Relaxed structures from a DFT study of the aqueous oxidation of the Si-H bond of Si(OSiH3)3-H (a cluster model of silicon's native oxide) by peracetic acid with HF; 3 further explicit waters, its parts already together, multistep oxidation

They can include metastable forms and fragments. Learned potentials proposed many of the starting structures.

The reactants' complex (2 C, 1 F, 21 H, 9 O and 4 Si atoms, singlet), relaxed in B3LYP-D4 in a continuum of water:
37
pbc="F F F"
Si -1.941 1.266 0.055
O -1.233 0.231 -1.039
Si -0.362 0.286 -2.425
O 1.036 -0.489 -2.158
Si 2.209 -1.563 -2.59
O -0.09 1.84 -2.799
Si 0.944 3.079 -3.14
H -1.121 -0.367 -3.497
O 0.772 -1.085 2.038
O 0.986 0.172 1.391
C 2.167 0.23 0.72
C 2.374 1.609 0.171
O 2.927 -0.706 0.626
F -2.974 -3.075 1.552
O -1.051 -0.407 4.043
O -0.711 -2.251 0.272
O -3.37 -1.497 3.319
H -2.21 0.488 1.28
H -1.038 2.402 0.338
H -3.211 1.77 -0.517
H 3.52 -0.881 -2.537
H 2.188 -2.711 -1.658
H 1.95 -2.039 -3.971
H 0.479 3.746 -4.377
H 2.314 2.548 -3.334
H 0.93 4.04 -2.014
H -0.991 -1.479 -0.257
H 2.89 1.534 -0.795
H 3.024 2.157 0.872
H 1.428 2.154 0.07
H -3.148 -2.41 2.324
H 0.187 -1.581 1.357
H -0.71 -0.747 4.884
H -0.374 -0.653 3.372
H -1.531 -2.581 0.7
H -2.502 -1.1 3.627
H -3.758 -1.929 4.096

The products' complex (2 C, 1 F, 21 H, 9 O and 4 Si atoms, singlet), relaxed in B3LYP-D4 in a continuum of water:
37
pbc="F F F"
Si 0.558 -0.63 4.374
O 0.633 -1.104 2.798
Si 0.239 -0.812 1.249
O -1.328 -0.437 1.156
Si -2.672 0.491 1.328
O 1.133 0.416 0.683
Si 2.602 1.153 0.563
H -0.902 -2.783 -0.486
O 0.49 -2.166 0.382
O -1.452 1.23 -1.66
C -0.445 1.946 -1.648
C -0.437 3.28 -0.965
O 0.697 1.606 -2.199
F 0.893 -0.676 -3.289
O -1.45 -1.087 -2.808
O -1.623 -3.012 -1.124
O 2.197 -2.183 -1.591
H -0.808 -0.145 4.689
H 0.888 -1.798 5.221
H 1.535 0.458 4.614
H -2.32 1.928 1.294
H -3.297 0.175 2.636
H -3.624 0.163 0.244
H 3.375 0.91 1.805
H 2.387 2.605 0.387
H 3.347 0.604 -0.593
H 1.19 -2.167 -0.345
H -1.423 3.754 -1.06
H -0.248 3.107 0.107
H 0.353 3.931 -1.358
H 0.715 0.68 -2.622
H -0.441 -1.034 -3.08
H -1.562 -0.206 -2.316
H -1.56 -1.853 -2.13
H -2.444 -2.993 -0.608
H 3.041 -1.753 -1.382
H 1.764 -1.597 -2.267

An intermediate (2 C, 1 F, 21 H, 9 O and 4 Si atoms, singlet), relaxed in B3LYP-D4 in a continuum of water:
37
pbc="F F F"
Si -1.675 -2.335 -1.963
O -1.642 -1.144 -0.841
Si -0.804 -0.341 0.343
O -2.187 0.726 0.667
Si -3.737 0.598 0.12
O 0.145 0.943 -0.229
Si -0.282 2.236 -1.182
H -0.73 -0.727 1.774
O 0.628 -1.467 0.291
O 1.142 -1.614 -1.052
C 2.435 -1.931 -1.097
C 2.896 -2.127 -2.511
O 3.146 -2.054 -0.111
F 0.544 2.443 3.265
O -1.701 2.483 2.548
O 2.068 1.422 1.514
O 3.056 -0.754 2.272
H -1.047 -3.581 -1.461
H -3.101 -2.611 -2.27
H -0.995 -1.903 -3.208
H -3.84 0.828 -1.341
H -4.334 -0.722 0.445
H -4.52 1.652 0.815
H -1.253 1.809 -2.215
H -0.862 3.33 -0.369
H 0.963 2.713 -1.826
H 1.417 1.199 0.778
H 3.73 -1.435 -2.703
H 3.278 -3.154 -2.611
H 2.09 -1.956 -3.235
H -0.503 2.458 2.914
H -1.897 3.356 2.168
H -1.889 1.81 1.818
H 2.475 0.515 1.865
H 1.507 1.833 2.249
H 2.996 -1.311 1.455
H 2.482 -1.186 2.924
